Relaxed structures from a DFT study of interstitial O at the asymmetric 52.2° grain boundary (3 -4 0)/(2 -11 10) (Σ75) in bcc Mo

They can include metastable forms and reference structures, such as a clean host or a free molecule. Learned potentials proposed many of the starting structures, and made any amorphous part.

The boundary with its guest (Mo294O2), relaxed in r2SCAN:
296
Lattice="9.4523 0 0.0054 -3.1508 15.7539 -0.0072 2.7831 -0.9695 31.4147" pbc="T T T"
Mo -1.575 7.877 0
Mo 1.576 7.874 0.002
Mo 0.025 5.676 0.311
Mo 3.174 5.679 0.304
Mo 6.324 5.677 0.303
Mo 1.607 3.472 0.614
Mo 4.759 3.473 0.613
Mo 7.911 3.47 0.618
Mo 0.013 1.255 0.931
Mo 3.166 1.255 0.935
Mo 6.316 1.253 0.934
Mo -1.592 14.805 1.265
Mo 1.557 14.807 1.275
Mo 4.707 14.805 1.271
Mo -0.039 12.615 1.584
Mo 3.111 12.606 1.596
Mo 6.263 12.613 1.587
Mo -1.617 10.4 1.892
Mo 1.542 10.39 1.904
Mo 4.689 10.402 1.905
Mo 0.003 8.178 2.21
Mo 3.152 8.178 2.223
Mo 6.287 8.179 2.21
Mo 1.61 5.982 2.535
Mo 4.757 5.995 2.532
Mo 7.912 5.987 2.528
Mo 0.051 3.802 2.81
Mo 3.205 3.806 2.808
Mo 6.354 3.808 2.806
Mo 1.61 1.568 3.096
Mo 4.767 1.571 3.107
Mo 7.908 1.561 3.109
Mo -0.025 15.1 3.508
Mo 3.106 15.109 3.505
Mo 6.265 15.11 3.493
Mo -1.647 12.946 3.801
Mo 1.498 12.934 3.798
Mo 4.654 12.952 3.799
Mo -0.077 10.747 4.06
Mo 3.073 10.71 4.092
Mo 6.218 10.74 4.075
Mo 1.605 8.455 4.413
Mo 4.701 8.49 4.439
Mo 7.84 8.479 4.356
Mo 0.076 6.252 4.813
Mo 3.227 6.281 4.793
Mo 6.379 6.265 4.783
Mo 1.696 4.116 5.029
Mo 4.852 4.13 5.013
Mo 8.004 4.118 5.032
Mo 0.112 1.886 5.185
Mo 3.25 1.887 5.182
Mo 6.413 1.902 5.202
Mo 1.497 15.39 5.737
Mo -1.71 15.418 5.764
Mo 4.595 15.378 5.815
Mo 2.947 13.219 6.056
Mo -0.211 13.275 6.123
Mo 6.13 13.324 6.11
Mo 1.391 11.017 6.204
Mo 4.558 11.107 6.221
Mo 7.67 11.088 6.225
Mo -0.102 8.792 6.338
Mo 6.259 8.755 6.484
Mo 3.179 8.752 6.664
Mo 4.943 6.565 7.127
Mo 8.165 1.927 7.238
Mo 3.451 4.303 7.228
Mo 1.791 6.416 7.247
Mo 8.106 6.599 7.206
Mo 1.913 1.975 7.275
Mo 5.047 2.182 7.314
Mo 0.268 4.203 7.268
Mo 6.618 4.414 7.288
O 4.735 0.187 7.8
Mo 1.103 8.846 8.405
Mo 7.857 9.507 8.445
Mo 5.216 10.204 8.475
Mo 2.633 11.114 8.455
Mo -0.038 11.733 8.513
Mo 6.765 12.425 8.528
Mo 4.167 13.285 8.498
Mo 1.453 13.969 8.591
Mo -1.239 14.682 8.634
Mo 5.656 15.457 8.762
Mo 6.28 0.416 9.129
Mo 3.403 1.065 9.25
Mo 0.712 1.963 9.443
Mo 7.577 2.779 9.484
Mo 4.934 3.434 9.573
Mo 2.296 4.145 9.56
Mo 9.137 4.964 9.676
Mo 6.505 5.665 9.717
Mo 3.926 6.338 9.709
Mo 1.378 7.002 10.12
Mo 8.247 7.765 10.211
Mo 5.623 8.462 10.246
Mo 3.059 9.259 10.421
Mo 0.431 10.052 10.602
Mo 7.255 10.757 10.656
Mo 4.63 11.496 10.697
Mo 2.003 12.259 10.77
Mo -0.646 12.976 10.825
Mo 6.179 13.704 10.9
Mo 3.555 14.429 11.015
Mo 0.89 15.132 11.143
Mo 1.384 0.113 11.271
Mo 8.223 0.858 11.421
Mo 5.567 1.588 11.49
Mo 2.924 2.323 11.621
Mo 9.744 3.09 11.745
Mo 7.111 3.823 11.819
Mo 4.482 4.558 11.886
Mo 1.883 5.272 12.015
Mo 8.698 6.009 12.147
Mo 6.087 6.736 12.211
Mo 3.495 7.481 12.339
Mo 0.882 8.22 12.496
Mo 7.707 8.957 12.588
Mo 5.113 9.691 12.685
Mo 2.513 10.442 12.797
Mo -0.127 11.191 12.897
Mo 6.693 11.928 12.98
Mo 4.072 12.649 13.074
Mo 1.437 13.382 13.168
Mo -1.205 14.12 13.264
Mo 5.611 14.843 13.375
Mo 6.126 -0.181 13.483
Mo 3.491 0.555 13.593
Mo 10.308 1.286 13.711
Mo 7.663 2.02 13.812
Mo 5.039 2.759 13.912
Mo 2.419 3.494 14.019
Mo 9.24 4.23 14.126
Mo 6.608 4.965 14.229
Mo 4.003 5.704 14.328
Mo 1.389 6.434 14.448
Mo 8.214 7.17 14.555
Mo 5.599 7.913 14.662
Mo 2.996 8.652 14.772
Mo 0.373 9.392 14.88
Mo 7.198 10.13 14.989
Mo 4.582 10.87 15.091
Mo 1.96 11.602 15.192
Mo -0.669 12.338 15.293
Mo 6.151 13.07 15.394
Mo 3.521 13.803 15.495
Mo 0.885 14.533 15.598
Mo -1.75 15.264 15.699
Mo 8.217 0.24 15.815
Mo 5.581 0.971 15.917
Mo 2.952 1.703 16.018
Mo 9.772 2.435 16.12
Mo 7.142 3.171 16.221
Mo 4.52 3.903 16.322
Mo 1.904 4.644 16.424
Mo 8.729 5.382 16.533
Mo 6.106 6.122 16.64
Mo 3.503 6.861 16.751
Mo 0.888 7.603 16.858
Mo 7.714 8.339 16.965
Mo 5.1 9.07 17.085
Mo 2.494 9.808 17.184
Mo -0.138 10.543 17.287
Mo 6.683 11.28 17.394
Mo 4.063 12.015 17.5
Mo 1.439 12.753 17.6
Mo -1.206 13.488 17.702
Mo 5.611 14.219 17.82
Mo 2.977 14.955 17.93
Mo 3.492 -0.07 18.038
Mo 10.307 0.654 18.148
Mo 7.666 1.391 18.244
Mo 5.03 2.124 18.339
Mo 2.409 2.846 18.433
Mo 9.229 3.582 18.516
Mo 6.589 4.332 18.616
Mo 3.989 5.082 18.728
Mo 1.396 5.816 18.825
Mo 8.22 6.554 18.917
Mo 5.608 7.292 19.073
Mo 3.016 8.038 19.201
Mo 0.404 8.765 19.266
Mo 7.219 9.501 19.398
Mo 4.62 10.215 19.526
Mo 1.992 10.951 19.593
Mo -0.642 11.684 19.668
Mo 6.178 12.451 19.792
Mo 3.536 13.186 19.922
Mo 0.88 13.916 19.992
Mo 7.719 14.66 20.142
Mo 8.212 -0.359 20.27
Mo 5.548 0.344 20.398
Mo 2.923 1.069 20.513
Mo 9.749 1.797 20.587
Mo 7.099 2.515 20.643
Mo 4.472 3.278 20.716
Mo 1.847 4.017 20.757
Mo 8.671 4.722 20.811
Mo 6.043 5.515 20.991
Mo 3.48 6.311 21.167
Mo 0.855 7.009 21.201
Mo 7.724 7.771 21.292
Mo 5.176 8.435 21.704
Mo 2.597 9.109 21.696
Mo -0.035 9.809 21.736
Mo 4.168 11.34 21.84
Mo 6.807 10.628 21.853
Mo 1.526 11.994 21.929
Mo 8.39 12.811 21.969
Mo 5.7 13.708 22.163
Mo 2.822 14.357 22.283
Mo 3.447 -0.683 22.65
Mo 10.341 0.091 22.779
Mo 7.649 0.805 22.822
Mo 4.936 1.488 22.914
Mo 2.337 2.348 22.884
Mo 9.14 3.041 22.9
Mo 3.887 4.569 22.938
Mo 6.469 3.66 22.958
Mo 1.245 5.267 22.968
Mo 8 5.927 23.008
O 4.35 14.598 23.612
Mo 2.484 10.359 24.125
Mo 8.834 10.57 24.145
Mo 4.055 12.592 24.098
Mo 7.19 12.798 24.138
Mo 0.997 8.175 24.207
Mo 7.312 8.358 24.166
Mo 5.652 10.47 24.185
Mo 0.937 12.847 24.174
Mo 4.159 8.209 24.285
Mo 5.923 6.021 24.748
Mo 2.844 6.018 24.928
Mo 9.205 5.981 25.075
Mo 1.432 3.686 25.188
Mo 4.545 3.666 25.192
Mo 7.711 3.757 25.209
Mo 2.972 1.45 25.303
Mo 9.313 1.498 25.29
Mo 6.156 1.555 25.356
Mo 4.507 -0.604 25.597
Mo 10.812 -0.645 25.649
Mo 7.606 -0.617 25.676
Mo 2.69 12.871 26.211
Mo 5.853 12.886 26.231
Mo 8.991 12.888 26.228
Mo 4.25 10.643 26.399
Mo 1.099 10.656 26.381
Mo 7.406 10.658 26.384
Mo 2.723 8.508 26.629
Mo 5.875 8.492 26.62
Mo 9.027 8.521 26.6
Mo 4.401 6.284 26.973
Mo 7.498 6.318 27
Mo 1.263 6.294 27.057
Mo 2.884 4.033 27.338
Mo 6.03 4.063 27.32
Mo 9.18 4.027 27.353
Mo 4.449 1.822 27.614
Mo 7.604 1.84 27.615
Mo 10.75 1.827 27.612
Mo 2.837 -0.336 27.92
Mo 5.996 -0.335 27.907
Mo 9.128 -0.327 27.904
Mo 1.195 13.213 28.303
Mo 4.336 13.202 28.305
Mo 7.492 13.206 28.317
Mo 2.748 10.966 28.606
Mo 5.897 10.968 28.605
Mo 9.052 10.971 28.603
Mo 1.19 8.787 28.885
Mo 4.345 8.779 28.88
Mo 7.492 8.792 28.878
Mo 2.815 6.594 29.203
Mo 5.95 6.595 29.19
Mo 9.1 6.596 29.203
Mo 4.413 4.372 29.508
Mo 7.561 4.384 29.508
Mo 10.719 4.374 29.52
Mo 2.84 2.161 29.826
Mo 5.992 2.167 29.817
Mo 9.142 2.159 29.829
Mo 4.395 -0.031 30.141
Mo 7.545 -0.033 30.138
Mo 10.695 -0.032 30.148
Mo 2.786 13.52 30.479
Mo 5.936 13.519 30.478
Mo 9.09 13.519 30.482
Mo 1.191 11.303 30.795
Mo 4.344 11.301 30.799
Mo 7.495 11.302 30.798
Mo 2.779 9.096 31.11
Mo 5.928 9.094 31.109
Mo 9.077 9.098 31.102
Mo 7.527 6.9 31.41
